Relaxed structures: C2/m BaBiO3(20-1) on P-3m1 MgCl2(0001)

2 cells of BaBiO3(20-1) on 6 of MgCl2(0001), with [1-12] along [1-100]; the film is strained by +2.1% and +1.6% in the plane and −1.4% along its normal. The learned potential PET-MAD placed the film on the substrate, for up to three pairs of terminations. DFT then relaxed up to 6 Å on each side of the interface, with the rest of the substrate held and the rest of the film rigid, and the same atoms of each slab alone.

The interface (20 Ba, 20 Bi, 48 Cl, 24 Mg and 60 O atoms), relaxed in r2SCAN+rVV10:
172
Lattice="0 6.261 0 -10.8443 0 0 0 0 60.48" pbc="T T F"
Cl -9.04 1.04 6.725
Cl -5.426 1.04 6.725
Cl -1.811 1.04 6.725
Cl -7.233 4.17 6.725
Cl -3.618 4.17 6.725
Cl -0.004 4.17 6.725
Mg -9.043 3.126 8.103
Mg -5.429 3.126 8.103
Mg -1.814 3.126 8.103
Mg -7.236 6.256 8.103
Mg -3.621 6.256 8.103
Mg -0.007 6.256 8.103
Cl -7.234 2.082 9.468
Cl -3.62 2.082 9.468
Cl -0.005 2.082 9.468
Cl -9.042 5.213 9.468
Cl -5.427 5.213 9.468
Cl -1.812 5.213 9.468
Cl -9.037 1.044 12.561
Cl -5.422 1.044 12.561
Cl -1.807 1.044 12.561
Cl -7.229 4.174 12.561
Cl -3.615 4.174 12.561
Cl 0 4.174 12.561
Mg -7.229 0 13.927
Mg -3.615 0 13.927
Mg 0 0 13.927
Mg -9.037 3.13 13.927
Mg -5.422 3.13 13.927
Mg -1.807 3.13 13.927
Cl -7.229 2.087 15.293
Cl -3.615 2.087 15.293
Cl 0 2.087 15.293
Cl -9.037 5.218 15.293
Cl -5.422 5.218 15.293
Cl -1.807 5.218 15.293
Cl -9.037 1.044 18.406
Cl -5.422 1.044 18.406
Cl -1.807 1.044 18.406
Cl -7.229 4.174 18.406
Cl -3.615 4.174 18.406
Cl 0 4.174 18.406
Mg -7.229 0 19.772
Mg -3.615 0 19.772
Mg 0 0 19.772
Mg -9.037 3.13 19.772
Mg -5.422 3.13 19.772
Mg -1.807 3.13 19.772
Cl -7.229 2.087 21.138
Cl -3.615 2.087 21.138
Cl 0 2.087 21.138
Cl -9.037 5.218 21.138
Cl -5.422 5.218 21.138
Cl -1.807 5.218 21.138
Cl -9.026 1.01 24.163
Cl -1.825 1.034 24.213
Cl -5.383 1.051 24.216
Cl -7.179 4.162 24.175
Cl -3.613 4.194 24.235
Cl -0.019 4.159 24.152
Mg -9.021 3.106 25.472
Mg -7.192 6.247 25.54
Mg -0.008 6.234 25.532
Mg -3.608 0.011 25.649
Mg -5.389 3.136 25.62
Mg -1.823 3.135 25.572
Cl -10.838 2.097 26.88
Cl -7.221 2.082 26.901
Cl -9.03 5.15 26.855
Cl -3.598 2.096 26.995
Cl -5.429 5.234 26.983
Cl -1.765 5.207 26.971
Bi -9.159 0.911 29.606
O -0.244 0.644 30.262
O -5.975 4.14 30.325
O -8.963 2.73 30.605
Ba -0.763 3.872 30.558
Ba -5.294 0.476 30.672
O -2.933 5.475 30.73
O -2.861 2.295 30.754
O -8.227 5.956 30.989
Bi -1.962 0.732 31.72
Bi -7.409 3.923 31.708
O -6.477 2.17 32.52
O -0.886 5.459 32.74
Ba -3.859 3.807 32.828
O -0.909 2.177 32.927
Ba -9.23 0.919 33.112
O -6.243 5.186 33.05
O -3.572 0.703 33.154
O -8.889 3.9 33.183
Bi -5.565 0.776 34.227
Bi -0.169 3.984 34.241
O -7.612 1.07 35.302
O -4.771 2.699 35.292
O -2.189 4.2 35.302
O -10.193 5.83 35.292
Ba -1.95 0.775 35.426
Ba -7.372 3.905 35.426
O -10.17 2.546 35.863
O -4.747 5.677 35.863
Bi -9.203 0.832 36.695
Bi -3.781 3.962 36.695
O -2.817 2.243 37.526
O -8.239 5.373 37.526
Ba -5.615 0.891 37.965
Ba -0.193 4.022 37.965
O -10.794 0.587 38.085
O -8.214 2.096 38.095
O -5.372 3.718 38.085
O -2.792 5.227 38.095
Bi -1.991 0.863 39.172
Bi -7.413 3.993 39.172
O -1.19 2.759 40.245
O -6.612 5.889 40.245
O -4.031 1.129 40.255
O -9.453 4.26 40.255
Ba -9.213 0.834 40.379
Ba -3.791 3.965 40.379
O -6.589 2.606 40.816
O -1.167 5.737 40.816
Bi -5.623 0.891 41.648
Bi -0.201 4.021 41.648
O -10.081 2.302 42.479
O -4.659 5.433 42.479
Ba -2.035 0.951 42.918
Ba -7.457 4.082 42.918
O -7.214 0.647 43.038
O -4.634 2.156 43.049
O -1.791 3.777 43.038
O -10.056 5.287 43.049
Bi -9.255 0.922 44.126
Bi -3.833 4.053 44.126
O -0.451 1.189 45.208
O -8.454 2.818 45.198
O -5.873 4.319 45.208
O -3.032 5.949 45.198
Ba -5.633 0.894 45.332
Ba -0.211 4.024 45.332
O -3.009 2.666 45.769
O -8.431 5.796 45.769
Bi -2.042 0.95 46.601
Bi -7.465 4.081 46.601
O -6.501 2.362 47.432
O -1.079 5.492 47.432
Ba -9.299 1.01 47.871
Ba -3.877 4.141 47.871
O -3.633 0.706 47.991
O -1.053 2.216 48.002
O -9.055 3.837 47.991
O -6.475 5.346 48.002
Bi -5.648 0.943 49.049
Bi -0.261 4.141 49.07
O -2.288 4.175 50.115
O -7.762 0.949 50.178
Ba -7.476 4.08 50.244
O -10.393 5.965 50.254
O -4.976 2.746 50.399
Ba -1.933 1.14 50.515
O -4.999 5.684 50.554
O -10.168 2.744 50.767
Bi -9.256 1.005 51.613
Bi -3.891 4.188 51.556
O -2.988 2.641 52.53
O -8.513 5.211 52.465
O -2.917 5.717 52.515
Ba -0.551 4.451 52.636
Ba -5.087 1.044 52.711
O -7.743 2.212 52.756
O -10.776 0.811 52.898
O -5.611 4.318 53.039
Bi -7.491 4.01 53.801

The strained slab of C2/m BaBiO3(20-1) alone (20 Ba, 20 Bi and 60 O atoms), relaxed in r2SCAN+rVV10:
100
Lattice="0 6.261 0 -10.8443 0 0 0 0 38.4" pbc="T T F"
Bi -9.177 0.903 7.055
O -0.227 0.709 7.812
O -5.89 4.145 7.955
O -8.9 2.696 8.079
Ba -0.745 3.835 8.146
Ba -5.275 0.488 8.23
O -2.868 2.278 8.342
O -2.903 5.454 8.311
O -8.223 5.948 8.424
Bi -7.404 3.916 9.242
Bi -1.95 0.72 9.29
O -6.477 2.172 10.079
O -0.829 5.475 10.284
Ba -3.891 3.813 10.365
O -0.9 2.174 10.491
Ba -9.207 0.885 10.611
O -6.302 5.211 10.618
O -3.563 0.669 10.722
O -8.914 3.89 10.68
Bi -5.567 0.779 11.783
Bi -0.167 3.982 11.799
O -4.769 2.705 12.84
O -10.191 5.836 12.84
O -7.61 1.076 12.85
O -2.188 4.206 12.85
Ba -1.948 0.781 12.974
Ba -7.37 3.911 12.974
O -10.168 2.552 13.411
O -4.746 5.683 13.411
Bi -9.201 0.838 14.243
Bi -3.779 3.968 14.243
O -2.815 2.248 15.074
O -8.238 5.379 15.074
Ba -5.613 0.897 15.513
Ba -0.191 4.028 15.513
O -10.792 0.593 15.633
O -8.212 2.102 15.644
O -5.37 3.724 15.633
O -2.79 5.233 15.644
Bi -1.989 0.869 16.721
Bi -7.412 3.999 16.721
O -4.029 1.135 17.803
O -1.188 2.765 17.793
O -9.452 4.266 17.803
O -6.61 5.895 17.793
Ba -9.212 0.84 17.927
Ba -3.789 3.971 17.927
O -6.587 2.612 18.364
O -1.165 5.742 18.364
Bi -5.621 0.897 19.196
Bi -0.199 4.027 19.196
O -10.079 2.308 20.028
O -4.657 5.439 20.028
Ba -2.033 0.957 20.466
Ba -7.455 4.087 20.466
O -7.212 0.652 20.586
O -4.632 2.162 20.597
O -1.79 3.783 20.586
O -10.054 5.292 20.597
Bi -9.253 0.928 21.674
Bi -3.831 4.059 21.674
O -8.452 2.824 22.747
O -3.03 5.955 22.747
O -0.449 1.195 22.757
O -5.871 4.325 22.757
Ba -5.631 0.9 22.88
Ba -0.209 4.03 22.88
O -3.007 2.671 23.317
O -8.429 5.802 23.317
Bi -2.041 0.956 24.15
Bi -7.463 4.087 24.15
O -6.499 2.368 24.981
O -1.077 5.498 24.981
Ba -9.297 1.016 25.419
Ba -3.875 4.147 25.419
O -3.631 0.712 25.539
O -9.053 3.842 25.539
O -1.051 2.221 25.55
O -6.474 5.352 25.55
Bi -5.646 0.949 26.597
Bi -0.259 4.147 26.619
O -7.76 0.955 27.726
O -2.286 4.181 27.664
Ba -7.475 4.086 27.792
O -10.391 5.971 27.803
O -4.974 2.752 27.947
Ba -1.931 1.146 28.064
O -4.997 5.69 28.103
O -10.167 2.75 28.315
Bi -3.889 4.194 29.104
Bi -9.255 1.011 29.161
O -8.511 5.217 30.013
O -2.986 2.647 30.079
O -2.915 5.723 30.063
Ba -0.549 4.457 30.184
Ba -5.085 1.05 30.259
O -7.742 2.218 30.304
O -10.774 0.817 30.446
O -5.61 4.324 30.587
Bi -7.489 4.015 31.349

The interface (20 Ba, 20 Bi, 48 Cl, 24 Mg and 60 O atoms), relaxed in r2SCAN+rVV10:
172
Lattice="0 6.261 0 -10.8443 0 0 0 0 60.48" pbc="T T F"
Cl -9.04 1.04 6.654
Cl -5.426 1.04 6.654
Cl -1.811 1.04 6.654
Cl -7.233 4.17 6.654
Cl -3.618 4.17 6.654
Cl -0.004 4.17 6.654
Mg -9.043 3.126 8.032
Mg -5.429 3.126 8.032
Mg -1.814 3.126 8.032
Mg -7.236 6.256 8.032
Mg -3.621 6.256 8.032
Mg -0.007 6.256 8.032
Cl -7.234 2.082 9.397
Cl -3.62 2.082 9.397
Cl -0.005 2.082 9.397
Cl -9.042 5.213 9.397
Cl -5.427 5.213 9.397
Cl -1.812 5.213 9.397
Cl -9.037 1.044 12.49
Cl -5.422 1.044 12.49
Cl -1.807 1.044 12.49
Cl -7.229 4.174 12.49
Cl -3.615 4.174 12.49
Cl 0 4.174 12.49
Mg -7.229 0 13.856
Mg -3.615 0 13.856
Mg 0 0 13.856
Mg -9.037 3.13 13.856
Mg -5.422 3.13 13.856
Mg -1.807 3.13 13.856
Cl -7.229 2.087 15.222
Cl -3.615 2.087 15.222
Cl 0 2.087 15.222
Cl -9.037 5.218 15.222
Cl -5.422 5.218 15.222
Cl -1.807 5.218 15.222
Cl -9.037 1.044 18.335
Cl -5.422 1.044 18.335
Cl -1.807 1.044 18.335
Cl -7.229 4.174 18.335
Cl -3.615 4.174 18.335
Cl 0 4.174 18.335
Mg -7.229 0 19.701
Mg -3.615 0 19.701
Mg 0 0 19.701
Mg -9.037 3.13 19.701
Mg -5.422 3.13 19.701
Mg -1.807 3.13 19.701
Cl -7.229 2.087 21.067
Cl -3.615 2.087 21.067
Cl 0 2.087 21.067
Cl -9.037 5.218 21.067
Cl -5.422 5.218 21.067
Cl -1.807 5.218 21.067
Cl -8.986 1.009 24.09
Cl -1.817 1.012 24.082
Cl -10.827 4.133 24.09
Cl -7.181 4.154 24.128
Cl -3.625 4.152 24.137
Cl -5.405 1.034 24.15
Mg -10.825 6.224 25.412
Mg -8.998 3.091 25.452
Mg -5.405 3.113 25.549
Mg -1.804 3.088 25.455
Mg -7.193 6.246 25.51
Mg -3.614 6.25 25.502
Cl -10.826 2.012 26.783
Cl -9.009 5.186 26.816
Cl -1.8 5.204 26.814
Cl -7.228 2.074 26.894
Cl -3.57 2.062 26.891
Cl -5.41 5.2 26.917
Bi -10.8 4.201 29.532
O -10.466 6.137 30.021
O -4.225 2.712 30.591
Ba -6.671 3.993 30.554
Ba -2.035 1.01 30.72
O -7.028 1.367 30.689
O -9.367 3.323 30.747
O -4.131 5.722 30.863
O -1.441 3.908 31.003
Bi -8.857 1.204 31.577
Bi -3.442 4.085 31.852
Ba -5.388 0.988 32.739
O -8.007 5.445 32.82
O -0.246 0.825 32.857
O -5.387 3.909 32.925
O -2.896 2.321 33.017
Ba -10.566 4.3 33.086
O -8.096 2.444 33.364
O -2.635 5.401 33.352
Bi -7.093 4.149 34.221
Bi -1.707 1.032 34.27
O -0.728 2.722 35.066
O -6.15 5.852 35.066
Ba -8.948 0.942 35.504
Ba -3.526 4.073 35.504
O -3.283 1.247 35.624
O -6.125 2.868 35.635
O -8.705 4.377 35.624
O -0.703 5.998 35.635
Bi -5.324 0.971 36.712
Bi -10.746 4.101 36.712
O -7.364 0.704 37.795
O -9.945 2.205 37.785
O -1.942 3.835 37.795
O -4.523 5.336 37.785
Ba -1.702 1 37.918
Ba -7.124 4.13 37.918
O -4.5 2.358 38.356
O -9.922 5.489 38.356
Bi -8.956 0.943 39.188
Bi -3.534 4.073 39.188
O -7.992 2.662 40.019
O -2.57 5.793 40.019
Ba -5.368 0.883 40.458
Ba -10.79 4.013 40.458
O -10.547 1.187 40.577
O -2.545 2.808 40.588
O -5.124 4.318 40.577
O -7.967 5.939 40.588
Bi -1.744 0.911 41.665
Bi -7.166 4.042 41.665
O -3.784 0.645 42.748
O -6.365 2.146 42.738
O -9.206 3.775 42.748
O -0.943 5.276 42.738
Ba -8.966 0.94 42.872
Ba -3.544 4.071 42.872
O -0.92 2.299 43.309
O -6.342 5.429 43.309
Bi -5.375 0.883 44.141
Bi -10.797 4.014 44.141
O -4.412 2.603 44.972
O -9.834 5.733 44.972
Ba -1.787 0.823 45.411
Ba -7.21 3.954 45.411
O -6.966 1.128 45.531
O -9.808 2.749 45.541
O -1.544 4.258 45.531
O -4.386 5.879 45.541
Bi -9.008 0.852 46.618
Bi -3.586 3.982 46.618
O -0.203 0.585 47.701
O -2.784 2.087 47.691
O -5.625 3.716 47.701
O -8.207 5.217 47.691
Ba -5.386 0.88 47.825
Ba -10.808 4.011 47.825
O -8.184 2.239 48.262
O -2.761 5.37 48.262
Bi -7.204 3.926 49.048
Bi -1.816 0.806 49.103
O -0.783 2.488 49.957
O -6.268 5.813 49.961
Ba -9.197 0.671 50.269
O -6.026 2.628 50.291
O -3.513 1.07 50.394
O -8.648 4.146 50.473
O -0.892 5.765 50.495
Ba -3.532 3.971 50.589
Bi -5.486 0.876 51.463
Bi -0.048 3.754 51.763
O -7.477 1.058 52.365
O -4.779 5.511 52.453
O -1.893 3.561 52.611
Ba -6.881 3.944 52.604
O -10.375 1.626 52.656
O -4.701 2.273 52.704
Ba -2.273 0.983 52.78
O -9.283 5.086 53.345
Bi -8.946 0.743 53.871

The strained slab of C2/m BaBiO3(20-1) alone (20 Ba, 20 Bi and 60 O atoms), relaxed in r2SCAN+rVV10:
100
Lattice="0 6.261 0 -10.8443 0 0 0 0 38.4" pbc="T T F"
Bi -10.813 4.184 6.989
O -10.477 6.095 7.542
Ba -6.677 3.981 8.121
O -4.239 2.688 8.15
O -9.402 3.296 8.217
Ba -2.036 0.991 8.271
O -7.025 1.37 8.258
O -4.143 5.707 8.419
O -1.449 3.881 8.468
Bi -8.864 1.194 9.113
Bi -3.439 4.068 9.387
Ba -5.386 0.983 10.291
O -8.016 5.429 10.348
O -0.242 0.813 10.395
O -5.385 3.892 10.481
O -2.878 2.313 10.552
Ba -10.578 4.278 10.586
O -8.127 2.446 10.89
O -2.607 5.371 10.879
Bi -1.702 1.021 11.811
Bi -7.101 4.14 11.761
O -0.734 2.71 12.601
O -6.156 5.84 12.601
Ba -8.954 0.931 13.04
Ba -3.532 4.061 13.04
O -3.288 1.235 13.16
O -6.13 2.856 13.17
O -8.71 4.366 13.16
O -0.708 5.987 13.17
Bi -5.33 0.959 14.247
Bi -10.752 4.09 14.247
O -7.37 0.693 15.33
O -9.951 2.194 15.32
O -1.948 3.823 15.33
O -4.529 5.324 15.32
Ba -1.708 0.988 15.454
Ba -7.13 4.118 15.454
O -4.505 2.347 15.891
O -9.928 5.477 15.891
Bi -8.961 0.931 16.723
Bi -3.539 4.062 16.723
O -7.997 2.651 17.554
O -2.575 5.781 17.554
Ba -5.373 0.871 17.993
Ba -10.796 4.002 17.993
O -10.552 1.176 18.113
O -2.55 2.797 18.123
O -5.13 4.306 18.113
O -7.972 5.927 18.123
Bi -1.749 0.9 19.201
Bi -7.171 4.03 19.201
O -3.789 0.633 20.283
O -6.37 2.134 20.273
O -9.211 3.764 20.283
O -0.948 5.265 20.273
Ba -8.971 0.928 20.407
Ba -3.549 4.059 20.407
O -0.925 2.287 20.844
O -6.347 5.418 20.844
Bi -5.381 0.872 21.676
Bi -10.803 4.002 21.676
O -4.417 2.591 22.507
O -9.839 5.721 22.507
Ba -1.793 0.812 22.946
Ba -7.215 3.942 22.946
O -6.972 1.116 23.066
O -9.814 2.737 23.077
O -1.549 4.247 23.066
O -4.392 5.868 23.077
Bi -9.013 0.84 24.154
Bi -3.591 3.971 24.154
O -0.209 0.574 25.236
O -2.79 2.075 25.226
O -5.631 3.704 25.236
O -8.212 5.205 25.226
Ba -5.391 0.869 25.36
Ba -10.813 3.999 25.36
O -8.189 2.228 25.797
O -2.767 5.358 25.797
Bi -1.821 0.794 26.638
Bi -7.21 3.915 26.584
O -0.788 2.476 27.493
O -6.273 5.802 27.496
Ba -9.203 0.659 27.804
O -6.032 2.617 27.826
O -3.519 1.059 27.929
O -8.654 4.135 28.008
O -0.897 5.753 28.03
Ba -3.538 3.959 28.124
Bi -5.492 0.865 28.998
Bi -0.053 3.742 29.299
O -7.482 1.047 29.901
O -4.785 5.5 29.989
O -1.899 3.55 30.147
Ba -6.886 3.933 30.14
O -10.381 1.615 30.191
O -4.707 2.261 30.24
Ba -2.279 0.972 30.315
O -9.288 5.074 30.881
Bi -8.952 0.732 31.407
